Relaxed structures from a DFT study of the Σ43 (335)[1-10] symmetric tilt grain boundary in fcc Au

They can include metastable forms and reference structures, such as a clean host or a free molecule. Learned potentials proposed many of the starting structures, and made any amorphous part.

One form of the boundary (Au44), relaxed in r2SCAN:
{"group": "Cmc2_1", "cell": {"a": 2.916, "b": 19.124, "c": 28.171}, "sites": [["Au", "4a", 0, 0.0152, 0.0639], ["Au", "4a", 0, 0.0184, 0.2323], ["Au", "4a", 0, 0.0365, 0.8924], ["Au", "4a", 0, 0.0847, 0.3223], ["Au", "4a", 0, 0.1048, 0.4997], ["Au", "4a", 0, 0.1124, 0.6825], ["Au", "4a", 0, 0.1385, 0.1464], ["Au", "4a", 0, 0.1534, 0.9598], ["Au", "4a", 0, 0.17, 0.7785], ["Au", "4a", 0, 0.2207, 0.4342], ["Au", "4a", 0, 0.2379, 0.6159], ["Au", "4a", 0, 0.2636, 0.2051], ["Au", "4a", 0, 0.2683, 0.0254], ["Au", "4a", 0, 0.2895, 0.8403], ["Au", "4a", 0, 0.3342, 0.3686], ["Au", "4a", 0, 0.3499, 0.7429], ["Au", "4a", 0, 0.3568, 0.5523], ["Au", "4a", 0, 0.3863, 0.0895], ["Au", "4a", 0, 0.4057, 0.9108], ["Au", "4a", 0, 0.4536, 0.3058], ["Au", "4a", 0, 0.4748, 0.4784], ["Au", "4a", 0, 0.4904, 0.6485]]}

One form of the boundary (Au44), relaxed in r2SCAN:
{"group": "Cmc2_1", "cell": {"a": 2.916, "b": 19.124, "c": 28.171}, "sites": [["Au", "4a", 0, 0.0152, 0.4009], ["Au", "4a", 0, 0.0184, 0.2325], ["Au", "4a", 0, 0.0365, 0.5724], ["Au", "4a", 0, 0.0847, 0.1425], ["Au", "4a", 0, 0.1048, 0.9651], ["Au", "4a", 0, 0.1124, 0.7823], ["Au", "4a", 0, 0.1385, 0.3184], ["Au", "4a", 0, 0.1534, 0.505], ["Au", "4a", 0, 0.17, 0.6864], ["Au", "4a", 0, 0.2207, 0.0307], ["Au", "4a", 0, 0.2379, 0.8489], ["Au", "4a", 0, 0.2636, 0.2597], ["Au", "4a", 0, 0.2683, 0.4394], ["Au", "4a", 0, 0.2895, 0.6245], ["Au", "4a", 0, 0.3342, 0.0962], ["Au", "4a", 0, 0.3499, 0.7219], ["Au", "4a", 0, 0.3568, 0.9125], ["Au", "4a", 0, 0.3863, 0.3753], ["Au", "4a", 0, 0.4058, 0.554], ["Au", "4a", 0, 0.4536, 0.1591], ["Au", "4a", 0, 0.4748, 0.9864], ["Au", "4a", 0, 0.4904, 0.8163]]}

One form of the boundary (Au42), relaxed in r2SCAN:
{"group": "Cmc2_1", "cell": {"a": 2.916, "b": 19.124, "c": 26.832}, "sites": [["Au", "4a", 0, 0.0078, 0.9089], ["Au", "4a", 0, 0.0246, 0.0949], ["Au", "4a", 0, 0.0482, 0.6843], ["Au", "4a", 0, 0.1118, 0.4942], ["Au", "4a", 0, 0.1218, 0.7791], ["Au", "4a", 0, 0.1269, 0.3065], ["Au", "4a", 0, 0.1371, 0.9659], ["Au", "4a", 0, 0.1508, 0.1528], ["Au", "4a", 0, 0.2285, 0.6161], ["Au", "4a", 0, 0.2418, 0.4315], ["Au", "4a", 0, 0.25, 0.8375], ["Au", "4a", 0, 0.2664, 0.0243], ["Au", "4a", 0, 0.2861, 0.7362], ["Au", "4a", 0, 0.3269, 0.197], ["Au", "4a", 0, 0.356, 0.559], ["Au", "4a", 0, 0.3703, 0.3723], ["Au", "4a", 0, 0.3801, 0.9], ["Au", "4a", 0, 0.3967, 0.0906], ["Au", "4a", 0, 0.435, 0.722], ["Au", "4a", 0, 0.4848, 0.5014], ["Au", "4a", 0, 0.4979, 0.3151]]}

One form of the boundary (Au40), relaxed in r2SCAN:
{"group": "Cmc2_1", "cell": {"a": 2.916, "b": 19.124, "c": 25.327}, "sites": [["Au", "4a", 0, 0.0005, 0.9718], ["Au", "4a", 0, 0.0189, 0.2761], ["Au", "4a", 0, 0.0207, 0.1673], ["Au", "4a", 0, 0.1092, 0.6164], ["Au", "4a", 0, 0.1102, 0.8278], ["Au", "4a", 0, 0.1314, 0.4166], ["Au", "4a", 0, 0.1318, 0.0284], ["Au", "4a", 0, 0.1508, 0.2225], ["Au", "4a", 0, 0.2218, 0.69], ["Au", "4a", 0, 0.24, 0.8888], ["Au", "4a", 0, 0.2483, 0.4893], ["Au", "4a", 0, 0.2636, 0.0898], ["Au", "4a", 0, 0.272, 0.2888], ["Au", "4a", 0, 0.3575, 0.6265], ["Au", "4a", 0, 0.3589, 0.8187], ["Au", "4a", 0, 0.3791, 0.4291], ["Au", "4a", 0, 0.3794, 0.0156], ["Au", "4a", 0, 0.4054, 0.2219], ["Au", "4a", 0, 0.4895, 0.5695], ["Au", "4a", 0, 0.4908, 0.8741]]}

One form of the boundary (Au40), relaxed in r2SCAN:
{"group": "Cmc2_1", "cell": {"a": 2.916, "b": 19.124, "c": 25.328}, "sites": [["Au", "4a", 0, 0.0091, 0.055], ["Au", "4a", 0, 0.0105, 0.3596], ["Au", "4a", 0, 0.0947, 0.7072], ["Au", "4a", 0, 0.1206, 0.9135], ["Au", "4a", 0, 0.121, 0.5], ["Au", "4a", 0, 0.141, 0.1104], ["Au", "4a", 0, 0.1424, 0.3026], ["Au", "4a", 0, 0.2281, 0.6404], ["Au", "4a", 0, 0.2364, 0.8393], ["Au", "4a", 0, 0.2518, 0.4398], ["Au", "4a", 0, 0.2598, 0.0403], ["Au", "4a", 0, 0.2781, 0.2391], ["Au", "4a", 0, 0.3493, 0.7066], ["Au", "4a", 0, 0.3682, 0.9007], ["Au", "4a", 0, 0.3687, 0.5125], ["Au", "4a", 0, 0.3897, 0.1013], ["Au", "4a", 0, 0.3907, 0.3127], ["Au", "4a", 0, 0.4794, 0.7618], ["Au", "4a", 0, 0.4812, 0.653], ["Au", "4a", 0, 0.4994, 0.9573]]}

One form of the boundary (Au40), relaxed in r2SCAN:
{"group": "Cmc2_1", "cell": {"a": 2.916, "b": 19.124, "c": 25.328}, "sites": [["Au", "4a", 0, 0.0091, 0.0525], ["Au", "4a", 0, 0.0105, 0.357], ["Au", "4a", 0, 0.0948, 0.7046], ["Au", "4a", 0, 0.1206, 0.9109], ["Au", "4a", 0, 0.121, 0.4974], ["Au", "4a", 0, 0.141, 0.1078], ["Au", "4a", 0, 0.1424, 0.3], ["Au", "4a", 0, 0.2281, 0.6378], ["Au", "4a", 0, 0.2364, 0.8367], ["Au", "4a", 0, 0.2518, 0.4373], ["Au", "4a", 0, 0.2599, 0.0378], ["Au", "4a", 0, 0.278, 0.2366], ["Au", "4a", 0, 0.3493, 0.704], ["Au", "4a", 0, 0.3682, 0.8981], ["Au", "4a", 0, 0.3687, 0.5099], ["Au", "4a", 0, 0.3897, 0.0987], ["Au", "4a", 0, 0.3907, 0.3101], ["Au", "4a", 0, 0.4794, 0.7592], ["Au", "4a", 0, 0.4812, 0.6505], ["Au", "4a", 0, 0.4994, 0.9547]]}

The cleaved cell (Au44), relaxed in r2SCAN:
44
Lattice="2.9164 0 0 1.4582 9.5622 0 0 0 41.1713" pbc="T T F"
Au 1.393 0.932 7.451
Au 2.851 3.307 7.84
Au 1.393 5.625 8.41
Au 2.851 7.982 8.879
Au 2.851 0.748 9.832
Au 1.393 3.256 10.38
Au 2.851 5.705 10.948
Au 1.393 8.076 11.591
Au 1.393 0.979 12.263
Au 2.851 3.454 12.866
Au 1.393 5.881 13.498
Au 2.851 8.309 14.126
Au 2.851 1.214 14.739
Au 1.393 3.664 15.398
Au 2.851 6.071 16.045
Au 1.393 8.511 16.613
Au 1.393 1.43 17.213
Au 2.851 3.878 17.981
Au 1.393 6.263 18.592
Au 2.851 8.724 19.08
Au 2.851 1.64 19.691
Au 1.393 3.999 20.657
Au 2.851 6.479 21.091
Au 1.393 8.994 21.513
Au 2.851 2.134 22.429
Au 2.851 4.751 23.347
Au 1.393 7.164 23.662
Au 1.393 0.078 23.916
Au 1.393 2.758 24.898
Au 1.393 5.392 25.935
Au 2.851 7.816 26.201
Au 2.851 0.698 26.375
Au 2.851 3.36 27.375
Au 2.851 5.986 28.488
Au 1.393 8.409 28.703
Au 1.393 1.312 28.828
Au 1.393 3.971 29.903
Au 1.393 6.533 31.025
Au 2.851 9.052 31.132
Au 2.851 1.952 31.254
Au 2.851 4.623 32.642
Au 2.851 7.296 33.41
Au 2.851 0.097 33.72
Au 1.393 2.469 33.674

The cleaved cell (Au44), relaxed in r2SCAN under constraints:
44
Lattice="2.9164 0 0 1.4582 9.5622 0 0 0 41.1713" pbc="T T F"
Au 1.459 6.863 7.268
Au 2.917 9.245 7.492
Au 2.917 1.989 8.042
Au 1.459 4.307 8.6
Au 2.917 6.568 9.645
Au 1.459 9.056 10.022
Au 1.459 1.925 10.587
Au 2.917 4.266 11.32
Au 1.459 6.697 12.09
Au 2.917 9.147 12.484
Au 2.917 2.005 13.137
Au 1.459 4.43 13.86
Au 2.917 6.823 14.618
Au 1.459 9.272 14.945
Au 1.459 2.175 15.667
Au 2.917 4.549 16.41
Au 1.459 6.913 17.269
Au 2.917 9.379 17.329
Au 2.917 2.149 18.287
Au 1.459 4.521 18.924
Au 1.459 9.21 19.69
Au 2.917 6.693 19.988
Au 2.917 3.25 20.99
Au 1.459 0.888 21.759
Au 1.459 7.941 22.225
Au 2.917 5.536 22.732
Au 1.459 3.171 23.53
Au 2.917 0.697 24.199
Au 2.917 7.76 24.717
Au 1.459 5.342 25.376
Au 2.917 2.934 26.099
Au 1.459 0.482 26.622
Au 1.459 7.557 27.223
Au 2.917 5.154 27.946
Au 1.459 2.724 28.601
Au 2.917 0.251 29.092
Au 2.917 7.374 29.783
Au 1.459 5.017 30.496
Au 2.917 2.568 31.072
Au 1.459 0.068 31.527
Au 1.459 7.339 32.519
Au 2.917 5 33.033
Au 1.459 2.695 33.61
Au 2.917 0.314 33.904

The cleaved cell (Au44), relaxed in r2SCAN under constraints:
44
Lattice="2.9164 0 0 1.4582 9.5622 0 0 0 41.1713" pbc="T T F"
Au 2.917 2.057 7.149
Au 1.458 4.417 7.619
Au 2.917 6.714 8.266
Au 1.458 9.077 8.624
Au 1.458 1.836 9.524
Au 2.917 4.316 10.164
Au 1.458 6.712 10.843
Au 2.917 9.102 11.277
Au 2.917 2.005 11.951
Au 1.458 4.43 12.674
Au 2.917 6.823 13.432
Au 1.458 9.272 13.759
Au 1.458 2.175 14.481
Au 2.917 4.549 15.225
Au 1.458 6.913 16.084
Au 2.917 9.379 16.143
Au 2.917 2.149 17.102
Au 1.458 4.521 17.739
Au 1.458 9.21 18.504
Au 2.917 6.693 18.803
Au 2.917 3.25 19.804
Au 1.458 0.888 20.573
Au 1.458 7.941 21.039
Au 2.917 5.536 21.547
Au 1.458 3.171 22.344
Au 2.917 0.697 23.013
Au 2.917 7.76 23.531
Au 1.458 5.342 24.19
Au 2.917 2.934 24.914
Au 1.458 0.482 25.436
Au 1.458 7.557 26.037
Au 2.917 5.148 26.73
Au 1.458 2.684 27.397
Au 2.917 0.241 27.957
Au 2.917 7.391 28.579
Au 1.458 4.932 29.213
Au 2.917 2.455 29.908
Au 1.458 0.076 30.509
Au 1.458 7.203 31.086
Au 2.917 4.714 31.645
Au 1.458 2.388 32.594
Au 2.917 0.031 33.049
Au 2.917 7.284 33.634
Au 1.458 4.911 34.023
